Relaxed surfaces of Ti4SiN2 (Cmcm)

Miller indices refer to the conventional cell with roughly a = 3.2 Å, b = 10.2 Å, c = 10.7 Å. A slab's termination, or an adsorbate's site, needn't be the most stable one. Unless it was free, the lattice is the bulk crystal's, which may come from another functional.

A (130) slab (20 N, 10 Si and 40 Ti atoms), relaxed in r2SCAN:
70
Lattice="6.9276 0 0 0 10.5962 0 0 0 25.4078" pbc="T T F"
Si 6.579 7.947 7.153
Ti 2.1 7.947 7.609
Ti 4.56 6.44 7.761
Ti 4.56 9.454 7.761
N 2.527 5.967 7.906
N 2.527 9.927 7.906
Ti 0.406 5.383 8.242
Ti 0.406 10.511 8.242
N 5.261 0.671 8.254
N 5.261 4.627 8.254
Si 1.248 2.649 8.468
Ti 3.275 1.113 8.611
Ti 3.275 4.185 8.611
Ti 5.699 2.649 8.658
Si 4.449 7.947 9.717
Ti 0.008 7.947 9.762
Ti 2.431 6.424 9.983
Ti 2.431 9.47 9.983
N 0.389 5.937 10.199
N 0.389 9.957 10.199
Ti 5.245 5.305 10.438
Ti 5.245 10.589 10.438
N 3.169 0.672 10.619
N 3.169 4.626 10.619
Ti 1.148 1.17 10.853
Ti 1.148 4.128 10.853
Ti 3.608 2.649 10.98
Si 6.063 2.649 11.129
Si 2.328 7.947 11.993
Ti 4.813 7.947 12.139
Ti 0.305 6.423 12.216
Ti 0.305 9.471 12.216
N 5.199 5.952 12.509
N 5.199 9.943 12.509
Ti 3.121 0 12.704
Ti 3.121 5.298 12.704
N 1.044 0.653 12.899
N 1.044 4.645 12.899
Ti 5.938 1.125 13.192
Ti 5.938 4.173 13.192
Ti 1.43 2.649 13.269
Si 3.914 2.649 13.415
Si 0.179 7.947 14.279
Ti 2.635 7.947 14.428
Ti 5.095 6.468 14.555
Ti 5.095 9.426 14.555
N 3.073 5.97 14.789
N 3.073 9.924 14.789
Ti 0.998 0.007 14.97
Ti 0.998 5.291 14.97
N 5.853 0.639 15.209
N 5.853 4.659 15.209
Ti 3.811 1.126 15.425
Ti 3.811 4.172 15.425
Ti 6.235 2.649 15.646
Si 1.793 2.649 15.691
Ti 2.967 6.411 16.796
Ti 0.543 7.947 16.75
Ti 2.967 9.483 16.796
Si 4.994 7.947 16.939
Ti 5.836 0.085 17.166
Ti 5.836 5.213 17.166
N 0.981 5.97 17.154
N 0.981 9.925 17.154
N 3.715 0.669 17.502
N 3.715 4.629 17.502
Ti 1.682 1.142 17.647
Ti 1.682 4.156 17.647
Ti 4.142 2.649 17.799
Si 6.591 2.649 18.255

A (023) slab (32 N, 16 Si and 64 Ti atoms), relaxed in r2SCAN:
112
Lattice="6.2975 0 0 1.5744 18.5318 0 0 0 26.2909" pbc="T T F"
Ti 3.149 1.86 7.706
Ti 6.298 1.89 7.716
Ti 1.575 15.539 7.717
Ti 3.096 18.1 7.802
Ti 6.351 18.101 7.802
Ti 3.149 5.602 8.238
Ti 6.298 5.6 8.237
N 1.575 6.849 8.449
N 4.723 6.85 8.45
Si 1.581 3.571 8.664
Si 4.716 3.57 8.665
N 3.106 16.258 8.688
N 6.341 16.259 8.686
Si 1.576 13.085 8.758
N 3.148 0.318 8.889
N 6.298 0.38 8.946
Si 4.723 13.01 8.882
Ti 3.147 8.23 9.049
Ti 6.299 8.229 9.049
N 1.575 9.705 9.011
N 4.723 9.709 9.016
Ti 3.152 11.034 9.276
Ti 6.295 11.033 9.274
Ti 4.723 17.006 9.727
Ti 1.574 17.125 9.893
Ti 3.181 14.647 10.003
Ti 6.266 14.65 10.002
Ti 1.593 1.114 10.275
Ti 4.703 1.112 10.276
Ti 1.574 6.109 10.496
Ti 4.723 6.111 10.498
Ti 3.149 3.728 10.675
Ti 6.298 3.727 10.67
Ti 1.578 9.628 11.1
Ti 4.72 9.619 11.101
N 6.297 10.989 11.349
N 3.149 10.989 11.358
N 3.149 1.868 11.575
N 6.297 1.864 11.567
Si 3.147 7.686 11.628
Si 6.299 7.691 11.629
Ti 1.574 12.49 11.651
Ti 4.724 12.454 11.668
N 1.574 4.528 11.815
N 4.724 4.529 11.815
Si 3.19 17.247 11.816
Si 6.257 17.246 11.819
N 3.143 13.946 11.94
N 6.305 13.95 11.933
Ti 1.577 15.316 12.297
Ti 4.72 15.277 12.306
Ti 1.57 2.676 12.676
Ti 4.728 2.677 12.678
Ti 3.148 0.306 12.949
Ti 6.298 0.269 12.913
Ti 3.148 5.288 13.146
Ti 6.298 5.284 13.145
Ti 6.298 10.266 13.342
Ti 3.148 10.303 13.378
Ti 1.579 7.896 13.615
Ti 4.719 7.895 13.613
Ti 3.146 13.788 13.994
Ti 6.3 13.827 13.985
N 1.58 15.158 14.35
N 4.716 15.154 14.358
N 1.575 6.044 14.476
N 4.723 6.043 14.476
Si 1.534 11.857 14.474
Si 4.764 11.858 14.472
Ti 3.15 16.614 14.64
Ti 6.296 16.65 14.622
Si 3.147 2.881 14.661
Si 6.299 2.886 14.663
N 3.149 8.708 14.723
N 6.297 8.704 14.716
N 1.574 18.115 14.933
N 4.723 18.115 14.941
Ti 1.571 0.944 15.191
Ti 4.726 0.953 15.19
Ti 3.149 6.845 15.621
Ti 6.297 6.844 15.616
Ti 1.574 4.463 15.795
Ti 4.723 4.461 15.793
Ti 1.555 9.458 16.016
Ti 4.743 9.46 16.015
Ti 1.542 14.457 16.288
Ti 4.755 14.454 16.289
Ti 3.149 11.979 16.398
Ti 6.297 12.098 16.564
Ti 1.571 18.07 17.015
Ti 4.726 18.071 17.017
Ti 3.147 2.343 17.242
Ti 6.299 2.342 17.242
N 1.574 0.867 17.28
N 4.724 0.863 17.274
N 3.149 10.192 17.345
N 6.298 10.254 17.402
Si 6.298 16.094 17.409
Si 3.147 16.018 17.533
Si 1.567 7.001 17.627
Si 4.73 7.002 17.626
N 1.617 12.846 17.603
N 4.68 12.845 17.605
N 1.574 3.723 17.842
N 4.723 3.722 17.84
Ti 3.149 4.972 18.053
Ti 6.297 4.97 18.053
Ti 1.627 11.004 18.489
Ti 4.67 11.003 18.489
Ti 3.149 8.682 18.575
Ti 6.298 8.712 18.584
Ti 3.148 13.565 18.574

A (001) slab (4 N, 2 Si and 8 Ti atoms), relaxed in r2SCAN with the first 5 atoms held:
14
Lattice="3.1488 0 0 1.5744 5.0679 0 0 0 23.7717" pbc="T T F"
Ti 0 0 9.999
N 3.149 3.701 10.651
Ti 1.574 2.403 11.124
Si 3.149 1.096 12.648
Ti 3.149 4.242 12.648
Si 1.574 3.918 7.234
Ti 1.574 0.799 7.498
Ti 3.149 2.709 8.833
N 1.574 1.375 9.374
Ti 1.574 2.43 14.159
N 3.149 3.691 14.688
Ti 3.149 0.048 15.192
N 1.574 1.337 15.993
Ti 3.149 2.571 16.364

A (136) slab (32 N, 16 Si and 64 Ti atoms), relaxed in r2SCAN:
112
Lattice="6.9276 0 0 -0.9744 17.4153 0 0 0 25.8127" pbc="T T F"
N 4.32 2.35 7.539
Ti 5.025 10.334 7.482
Si 0.934 7.467 7.633
N -0.048 10.957 7.747
Ti 5.356 7.588 7.844
Ti 0.599 4.829 7.885
Ti 4.355 0.584 8.217
Ti 1.926 11.422 8.203
Si 3.485 15.523 8.191
Ti 2.583 2.732 8.342
N 4.127 11.918 8.364
Ti 5.96 15.399 8.461
N 0.511 2.99 8.61
Ti 6.073 12.478 8.674
N 2.45 0.762 8.826
Ti 2.855 8.562 8.803
Ti 5.42 3.006 8.982
Ti 3.007 5.803 9.03
N 4.871 9.072 9.054
Si 1.248 13.825 9.068
Si 5.528 5.584 9.186
Ti -0.012 9.666 9.446
Ti 0.512 1.076 9.579
Ti 1.465 16.313 9.598
Ti 3.751 13.554 9.701
N 2.039 10.206 9.782
N 5.293 1.147 9.96
Ti 4.072 10.694 10.03
N -0.576 16.324 10.146
Ti 0.632 6.766 10.179
N 2.669 7.27 10.415
Si 3.475 3.823 10.521
Ti 0.945 3.948 10.482
Ti 3.316 1.287 10.675
Ti 4.778 7.837 10.827
Ti 4.301 16.551 10.839
Ti -0.67 14.39 10.994
Ti 1.651 11.846 11.094
Si 6.109 11.864 11.072
N -0.078 8.409 11.208
Ti 1.938 8.92 11.388
N 2.214 16.739 11.442
N 4.214 14.489 11.53
Ti 5.482 4.951 11.64
Ti 5.707 2.124 11.82
N 0.563 5.455 11.83
Si 1.261 1.969 11.973
Ti 0.198 16.814 11.993
Ti 2.618 6.022 12.198
Ti 2.176 14.75 12.286
Ti 4.072 12.606 12.42
Si 3.976 10.044 12.487
N 4.707 6.591 12.59
Ti -0.465 9.931 12.555
Ti -0.19 7.092 12.81
N 2.059 12.697 12.946
N 0.088 14.92 12.867
Ti 3.311 3.109 13.002
N 5.342 3.611 13.222
Si 6.072 0.157 13.326
Ti 3.586 0.27 13.258
Ti 5.002 15.01 13.393
Ti -0.03 12.866 13.527
Ti 0.503 4.179 13.615
Si 1.861 8.232 13.84
Ti 1.949 10.802 13.819
N 2.559 4.747 13.983
Ti 4.342 8.077 13.993
Ti 4.566 5.25 14.172
N 4.86 13.127 14.283
Ti 1.184 1.281 14.425
N -0.067 10.878 14.37
N 3.199 1.792 14.604
Ti 0.496 15.771 14.719
Si 2.965 15.753 14.74
Ti 2.816 13.226 14.819
Ti 5.271 2.364 14.986
Ti 4.774 11.065 14.973
Ti -0.195 8.914 15.138
Ti 2.176 6.253 15.331
Si -0.354 6.378 15.291
N 0.452 2.931 15.397
Ti 2.489 3.435 15.634
N 2.723 11.292 15.667
Ti 5.003 16.923 15.783
N 4.756 9.054 15.853
N 0.108 17.41 16.031
Ti 5.324 14.062 16.111
Ti 2.609 9.125 16.234
Ti 0.681 11.304 16.215
Ti 3.133 0.535 16.366
Si 4.521 4.617 16.627
Si 0.899 13.791 16.745
N 5.178 1.13 16.759
Ti 0.114 4.398 16.783
Ti 4.629 7.195 16.831
Ti 0.266 1.639 17.01
N 0.671 9.439 16.986
Ti 3.001 15.138 17.138
N 2.61 7.211 17.203
Ti 3.114 12.217 17.351
N 4.948 15.698 17.449
Ti 0.539 7.47 17.47
Ti 5.694 9.617 17.596
Si 5.589 12.094 17.622
Ti 0.221 16.194 17.61
Ti 2.522 5.372 17.928
Ti 4.693 2.613 17.968
N 2.195 16.66 18.066
Si 2.188 2.734 18.179
N 5.729 7.851 18.273
Ti 4.05 17.283 18.33

A (132) slab (20 N, 10 Si and 40 Ti atoms), relaxed in r2SCAN:
70
Lattice="6.9276 0 0 -2.634 11.5543 0 0 0 24.9394" pbc="T T F"
Ti 1.574 7.957 7.477
Si 3.538 0.475 7.692
Ti 1.106 0.559 7.888
N -0.256 8.378 7.913
N 0.536 2.384 8.149
Ti 5.461 1.851 8.348
Si 1.852 5.654 8.333
Ti 2.621 3.033 8.43
N 4.69 3.689 8.365
Ti -0.215 4.201 8.367
Ti 4.739 8.82 8.532
N 2.536 9.195 8.622
Ti 4.276 5.578 8.88
Ti 0.548 9.73 9.166
Ti -0.176 6.978 9.41
Ti 2.962 10.96 9.603
N 4.679 7.342 9.89
Si -1.499 10.899 9.984
Ti 3.229 0.848 10.308
N 5.292 1.397 10.314
Ti 0.458 2.104 10.416
Ti 2.58 7.888 10.365
N 2.547 2.794 10.456
Ti 4.579 3.303 10.493
Si -0.336 4.82 10.752
Ti 2.143 4.82 10.798
N 0.522 8.383 10.8
Ti -1.464 8.697 11.265
Ti 4.576 6.104 11.623
Ti 0.957 10.071 11.948
N 2.545 6.458 11.987
Si 3.422 10.03 11.961
N 3.186 0.505 12.39
Ti 5.268 1.185 12.47
N 0.422 1.865 12.549
Ti 2.442 2.428 12.469
Ti 0.487 6.962 12.47
Ti -1.468 11.496 12.471
Ti 0.017 3.853 12.992
Si 4.48 3.894 12.979
N -1.57 7.467 12.952
Ti 3.326 7.82 13.317
Ti 2.439 5.228 13.675
N 0.453 5.541 14.14
Ti -1.168 9.104 14.142
Si 1.311 9.105 14.187
Ti 3.323 10.622 14.446
Ti 3.15 0.266 14.523
N -1.573 11.131 14.483
N 5.244 0.972 14.626
Ti 0.379 1.522 14.631
Ti 5.322 6.036 14.574
Si 2.473 3.026 14.955
N 3.223 6.582 15.049
Ti 4.94 2.964 15.337
Ti 1.151 6.946 15.53
Ti 0.427 4.194 15.774
Ti 3.626 8.346 16.06
N 5.366 4.729 16.317
Ti 3.163 5.105 16.407
Ti -1.646 10.892 16.509
Ti 5.075 0.519 16.592
Si -0.878 8.27 16.606
Ti 1.19 9.723 16.572
N 3.212 10.235 16.574
N 0.439 11.54 16.791
N 1.231 5.546 17.027
Ti 2.502 1.811 17.052
Si 0.07 1.895 17.247
Ti -0.599 5.967 17.463

A (023) slab (16 N, 8 Si and 32 Ti atoms), relaxed in r2SCAN with the first 23 atoms held:
56
Lattice="3.1488 0 0 1.5744 18.5318 0 0 0 26.0388" pbc="T T F"
Ti 1.574 9.644 11.096
N 3.149 10.979 11.45
N 3.149 1.877 11.564
Si 3.149 7.7 11.599
Ti 1.574 12.473 11.697
N 1.574 4.537 11.829
Si 3.149 17.247 11.795
N 3.149 13.967 11.943
Ti 1.574 15.302 12.298
Ti 1.574 2.671 12.694
Ti 3.149 0.291 12.893
Ti 3.149 5.286 13.145
Ti 3.149 10.281 13.398
Ti 1.574 7.901 13.597
Ti 3.149 13.802 13.993
N 1.574 15.137 14.348
N 1.574 6.035 14.461
Si 1.574 11.857 14.496
Ti 3.149 16.631 14.594
Si 3.149 2.872 14.692
N 3.149 8.695 14.727
N 1.574 18.125 14.841
Ti 1.574 0.928 15.195
Ti 1.574 15.513 7.611
Ti 3.149 1.907 7.691
Ti 3.149 18.089 7.744
Ti 3.149 5.622 8.234
N 1.574 6.874 8.442
Si 1.574 3.588 8.68
N 3.149 16.233 8.678
Si 1.574 13.091 8.761
N 3.149 0.369 8.885
Ti 3.149 8.256 9.04
N 1.574 9.747 9.018
Ti 3.149 11.062 9.308
Ti 1.574 17.088 9.792
Ti 3.149 14.655 10.035
Ti 1.574 1.157 10.234
Ti 1.574 6.117 10.487
Ti 3.149 3.743 10.685
Ti 3.149 6.836 15.606
Ti 1.574 4.46 15.798
Ti 1.574 9.441 16.031
Ti 1.574 14.435 16.344
Ti 3.149 12.068 16.497
Ti 1.574 18.055 16.969
Ti 3.149 2.332 17.248
N 1.574 0.868 17.265
N 3.149 10.245 17.377
Si 3.149 16.087 17.362
N 1.574 12.737 17.505
Si 1.574 7.007 17.614
N 1.574 3.725 17.844
Ti 3.149 4.975 18.056
Ti 1.574 11.009 18.462
Ti 3.149 8.705 18.578

A (112) slab (16 N, 8 Si and 32 Ti atoms), relaxed in r2SCAN:
56
Lattice="5.3068 0 0 1.8683 12.1839 0 0 0 25.0987" pbc="T T F"
Ti 0.843 1.21 7.536
Si 6.378 11.572 7.468
N 6.028 7.64 7.667
N 5.094 2.625 8.164
Ti 1.697 9.116 8.38
Ti 4.084 11.019 8.393
Ti 3.47 1.59 8.839
Ti 1.59 6.38 8.755
Ti 4.458 7.789 8.835
Ti 4.763 4.438 8.853
N 1.648 0.549 9.3
Si 2.349 4.046 9.364
N 2.561 7.737 9.842
Ti 0.687 2.203 10.003
N 5.223 6.197 9.95
Ti 1.812 11.739 10.003
Si 5.394 9.854 10.163
N 4.257 1.249 10.679
Ti 3.073 9.412 10.973
Ti 6.218 7.601 11.132
Ti 2.482 0.143 11.27
Ti 3.47 6.247 11.255
Ti 3.702 3.125 11.438
Ti 6.022 4.845 11.357
N 2.593 11.229 11.876
Si 1.475 2.622 12.343
Ti 5.042 0.745 12.512
N 1.666 6.253 12.532
N 4.276 4.757 12.567
Ti 6.208 10.264 12.587
Si 4.468 8.387 12.755
N 5.218 11.964 13.222
Ti 5.227 6.165 13.742
Ti 2.24 7.884 13.661
Ti 2.472 4.762 13.844
Ti 3.461 10.866 13.828
Ti 5.031 3.409 13.967
Ti 2.87 1.598 14.125
N 1.686 9.76 14.42
Si 0.549 1.156 14.936
N 6.027 4.812 15.148
Ti 5.256 8.807 15.096
Ti 5.999 11.454 15.095
N 3.381 3.272 15.257
Si 3.593 6.963 15.735
N 4.295 10.461 15.799
Ti 1.18 6.572 16.246
Ti 1.485 3.22 16.264
Ti 4.353 4.629 16.343
Ti 2.473 9.419 16.26
Ti 4.245 1.893 16.718
Ti 3.727 12.174 16.706
N 6.156 8.385 16.934
N 5.221 3.37 17.432
Ti 5.1 9.8 17.563
Si 6.74 11.621 17.631

A (011) slab (12 N, 6 Si and 24 Ti atoms), relaxed in r2SCAN with the first 18 atoms held:
42
Lattice="3.1488 0 0 0 14.6633 0 0 0 25.8754" pbc="T T F"
Ti 0 12.994 10.926
Ti 1.574 7.855 11.012
Si 0 5.849 11.121
Ti 1.574 0.704 11.201
N 0 9.094 11.623
Ti 0 3.178 12.16
Ti 1.574 10.509 12.16
N 0 11.925 12.697
Ti 1.574 5.651 13.12
Si 0 0.506 13.2
Ti 1.574 13.164 13.309
Ti 0 8.024 13.395
N 1.574 3.651 13.598
N 0 6.207 14.385
Ti 1.574 1.834 14.588
Ti 0 11.358 14.674
Si 1.574 9.352 14.783
Ti 0 4.207 14.863
Si 1.574 2.207 7.346
Ti 0 4.339 7.444
N 1.574 5.564 7.884
Ti 0 6.846 8.714
Ti 1.574 14.366 8.716
N 1.574 8.326 8.99
Ti 0 2.166 9.431
Si 1.574 11.686 9.36
Ti 0 9.576 9.524
Ti 1.574 4.513 9.754
N 0 0.149 9.911
N 1.574 2.701 10.719
N 1.574 12.583 15.326
Ti 0 14.081 15.663
Ti 1.574 6.711 15.8
N 1.574 0.672 16.458
Ti 0 9.198 16.79
Ti 0 1.865 16.905
Si 1.574 3.962 16.88
Ti 1.574 11.492 17.056
N 0 7.225 17.284
N 1.574 9.705 17.931
Ti 0 5.479 18.138
Ti 1.574 7.774 18.492

A (025) slab (24 N, 12 Si and 48 Ti atoms), relaxed in r2SCAN with the first 37 atoms held:
84
Lattice="3.1488 0 0 1.5744 27.4656 0 0 0 28.4304" pbc="T T F"
Ti 1.574 16.398 12.002
N 1.574 25 12.021
N 3.149 11.451 12.098
Ti 1.574 7.046 12.181
N 3.149 8.426 12.246
Ti 1.574 9.939 12.172
Ti 1.574 12.831 12.162
Ti 1.574 3.479 12.342
N 3.149 22.343 12.323
Ti 3.149 1.195 13.039
Si 3.149 5.252 13.083
Ti 3.149 26.009 13.149
Si 1.574 19.301 13.216
Ti 1.574 23.358 13.26
N 1.574 2.21 13.976
Ti 3.149 21.074 13.957
Ti 3.149 11.722 14.137
Ti 3.149 14.614 14.127
N 1.574 16.126 14.053
Ti 3.149 17.506 14.117
N 1.574 13.102 14.201
Ti 3.149 8.154 14.297
N 1.574 27.019 14.278
Ti 1.574 5.87 14.994
Si 1.574 9.927 15.038
Ti 3.149 3.219 15.105
Ti 1.574 0.568 15.215
Si 3.149 23.976 15.171
N 3.149 6.885 15.931
Ti 1.574 25.749 15.912
N 3.149 20.802 16.008
Ti 1.574 16.397 16.092
Ti 1.574 19.29 16.082
Ti 1.574 22.182 16.073
N 1.574 4.228 16.233
N 3.149 17.777 16.156
Ti 1.574 12.83 16.252
Si 3.149 5.288 7.363
N 3.149 2.036 8.198
Ti 1.574 3.405 8.18
Ti 1.574 7.009 8.245
N 1.574 26.573 8.231
Ti 3.149 25.304 8.286
Ti 1.574 0.589 8.523
Ti 3.149 21.559 8.53
Ti 1.574 19.277 9.076
Si 1.574 23.407 9.141
Si 1.574 9.95 9.161
Ti 3.149 16.73 9.445
N 3.149 20.305 10.021
Ti 3.149 11.666 10.147
Ti 3.149 2.365 10.249
N 1.574 3.752 10.235
Ti 3.149 5.255 10.24
N 1.574 6.775 10.179
Ti 3.149 8.222 10.195
N 1.574 17.657 10.363
Ti 1.574 26.266 10.387
Si 3.149 14.545 10.949
Si 1.574 0.578 11.147
Ti 3.149 23.982 11.069
Ti 1.574 21.362 11.173
Ti 3.149 18.719 11.286
Ti 1.574 8.005 16.942
Ti 3.149 10.563 16.936
Si 3.149 14.577 16.907
Si 3.149 1.155 17.145
Ti 3.149 5.262 17.19
Ti 1.574 3.006 17.748
Ti 3.149 23.983 17.782
N 1.574 11.516 17.912
Ti 3.149 26.733 18.01
Ti 3.149 21.176 18.104
N 1.574 22.553 18.107
N 1.574 25.467 18.07
N 3.149 8.847 18.206
Ti 3.149 17.503 18.266
Ti 1.574 15.206 18.806
Ti 3.149 12.623 18.883
Si 1.574 19.335 18.905
Ti 1.574 9.837 19.025
N 3.149 16.056 19.727
N 1.574 13.52 20.155
Ti 3.149 14.488 20.844

A (045) slab (28 N, 14 Si and 56 Ti atoms), relaxed in r2SCAN with the first 40 atoms held:
98
Lattice="3.1488 0 0 1.5744 33.0332 0 0 0 27.0599" pbc="T T F"
N 1.574 5.006 11.299
Ti 3.149 12.784 11.514
Ti 1.574 22.836 11.548
Ti 3.149 32.888 11.582
N 3.149 7.633 11.797
Si 1.574 10.803 11.844
N 1.574 14.084 11.984
Ti 3.149 25.401 12.227
Ti 1.574 27.79 12.237
Ti 3.149 15.55 12.361
Ti 1.574 3.31 12.484
Ti 3.149 5.698 12.494
N 1.574 17.016 12.737
Si 1.574 20.296 12.877
N 3.149 23.467 12.924
Ti 1.574 31.245 13.139
Ti 1.574 8.263 13.173
Ti 3.149 18.315 13.207
N 1.574 26.094 13.422
Si 3.149 29.264 13.47
N 3.149 32.544 13.609
Ti 3.149 10.828 13.853
Ti 1.574 13.217 13.863
Ti 3.149 0.977 13.986
Ti 3.149 21.771 14.11
Ti 1.574 24.159 14.12
N 1.574 2.443 14.363
Si 1.574 5.724 14.503
N 3.149 8.894 14.55
Ti 3.149 3.742 14.833
Ti 1.574 16.672 14.765
Ti 3.149 26.724 14.799
N 1.574 11.521 15.048
Si 3.149 14.691 15.095
N 3.149 17.971 15.235
Ti 1.574 29.289 15.478
Ti 3.149 31.677 15.488
Ti 1.574 19.437 15.612
Ti 3.149 7.198 15.735
Ti 1.574 9.586 15.745
Ti 3.149 2.966 7.406
Ti 1.574 5.274 7.476
N 3.149 1.121 8.189
Ti 1.574 8.991 8.314
N 1.574 3.649 8.544
Si 3.149 6.915 8.555
N 3.149 10.219 8.632
Ti 1.574 21.495 8.998
Ti 3.149 23.812 9.096
Ti 1.574 32.467 9.233
Ti 1.574 1.752 9.272
Ti 1.574 11.56 9.345
N 3.149 13.021 9.457
Si 3.149 16.333 9.652
N 1.574 19.689 9.798
Ti 3.149 4.343 9.948
Ti 1.574 14.337 9.869
Ti 3.149 27.507 9.935
N 3.149 22.163 10.144
Si 1.574 25.433 10.203
N 1.574 28.739 10.249
Ti 1.574 6.931 10.581
Ti 3.149 9.317 10.608
Ti 1.574 17.894 10.81
Ti 3.149 20.266 10.862
Ti 3.149 30.07 10.902
N 1.574 31.594 11.075
Si 3.149 1.829 11.302
N 3.149 20.879 16.07
Si 3.149 24.176 16.102
N 1.574 27.356 16.175
Ti 3.149 12.126 16.433
Ti 1.574 2.166 16.492
Ti 1.574 22.207 16.451
N 3.149 29.98 16.699
Si 3.149 0.1 16.906
N 3.149 3.454 16.889
Ti 1.574 4.943 17
Ti 1.574 14.681 17.105
Ti 3.149 17.125 17.081
Ti 1.574 25.656 17.323
Ti 3.149 28.026 17.395
N 3.149 6.27 17.71
Si 3.149 9.568 17.762
N 1.574 12.792 17.846
Ti 1.574 30.553 17.84
Ti 1.574 7.5 18.024
Ti 3.149 20.668 18.16
N 3.149 15.434 18.291
Si 1.574 18.582 18.497
N 1.574 21.967 18.527
Ti 3.149 23.47 18.623
Ti 1.574 11.155 18.899
Ti 3.149 13.502 19.055
N 1.574 24.834 19.303
Ti 1.574 16.056 19.419
Si 1.574 28.232 19.475
Ti 3.149 26.098 19.603

A (013) slab (28 N, 14 Si and 56 Ti atoms), relaxed in r2SCAN with the first 42 atoms held:
98
Lattice="3.1488 0 0 0 32.2005 0 0 0 28.4976" pbc="T T F"
N 0 13.689 12.022
Ti 1.574 7.736 12.062
Si 1.574 24.091 12.151
Ti 1.574 4.185 12.439
Ti 1.574 20.038 12.353
N 0 2.804 12.458
Ti 1.574 1.299 12.624
Ti 0 17.399 12.624
Ti 1.574 30.613 12.809
N 0 31.994 12.79
Ti 1.574 14.76 12.895
Si 1.574 10.707 13.097
N 0 21.109 13.227
Ti 1.574 27.062 13.186
Ti 0 12.522 13.73
N 1.574 18.475 13.689
Si 0 28.877 13.819
Ti 0 24.824 14.021
N 1.574 7.589 14.126
Ti 0 8.971 14.107
Ti 0 6.084 14.292
Ti 1.574 22.185 14.292
Ti 0 3.198 14.477
N 1.574 4.579 14.457
Ti 0 19.545 14.563
Si 0 15.493 14.765
N 1.574 25.894 14.894
Ti 0 31.847 14.854
Ti 1.574 17.307 15.397
N 0 23.261 15.357
Si 1.574 1.462 15.486
Ti 1.574 29.61 15.688
N 0 12.375 15.794
Ti 1.574 13.756 15.774
Ti 1.574 10.87 15.959
Ti 0 26.97 15.959
Ti 1.574 7.984 16.145
N 0 9.365 16.125
Ti 1.574 24.331 16.231
Si 1.574 20.278 16.433
Ti 1.574 4.433 16.521
N 0 30.68 16.562
Ti 0 5.799 7.584
N 1.574 6.808 8.216
Ti 0 12.774 8.376
Si 1.574 14.71 8.735
N 0 4.301 8.79
Ti 1.574 10.464 8.963
Ti 0 7.75 9.45
Ti 1.574 5.207 9.663
Si 1.574 1.076 9.81
N 0 11.516 9.877
Ti 1.574 17.482 10.009
Ti 0 2.945 10.335
N 1.574 8.945 10.324
Si 0 19.415 10.424
Ti 0 15.253 10.653
Ti 0 31.486 10.721
N 1.574 30.109 10.802
Ti 1.574 12.606 10.985
N 1.574 27.195 11.018
Ti 0 9.977 11.198
Ti 0 25.935 11.157
Ti 0 28.702 11.212
Si 0 5.951 11.517
N 1.574 16.323 11.596
Ti 0 22.215 11.623
N 1.574 28.048 17.031
Ti 0 22.089 17.067
Ti 0 2.156 17.377
Ti 0 18.537 17.414
Si 0 6.35 17.472
Ti 0 15.64 17.483
N 1.574 17.17 17.499
Ti 1.574 31.727 17.65
N 1.574 14.228 17.805
Ti 0 12.849 17.876
Ti 0 29.12 17.915
Ti 0 9.23 18.073
Si 0 25.067 18.072
N 1.574 3.271 18.234
N 0 0.648 18.736
Ti 1.574 26.876 18.742
Si 1.574 11.018 18.818
Ti 0 4.253 19.091
Ti 1.574 23.319 19.059
Ti 1.574 20.42 19.172
N 0 21.941 19.164
Ti 1.574 17.655 19.447
N 0 18.943 19.506
Ti 1.574 1.731 19.616
Si 1.574 29.791 19.81
Ti 0 31.679 20.298
Ti 0 25.195 20.726
Ti 0 27.933 20.778
N 1.574 26.666 20.922
Ti 0 22.43 21.097
N 1.574 23.707 21.15
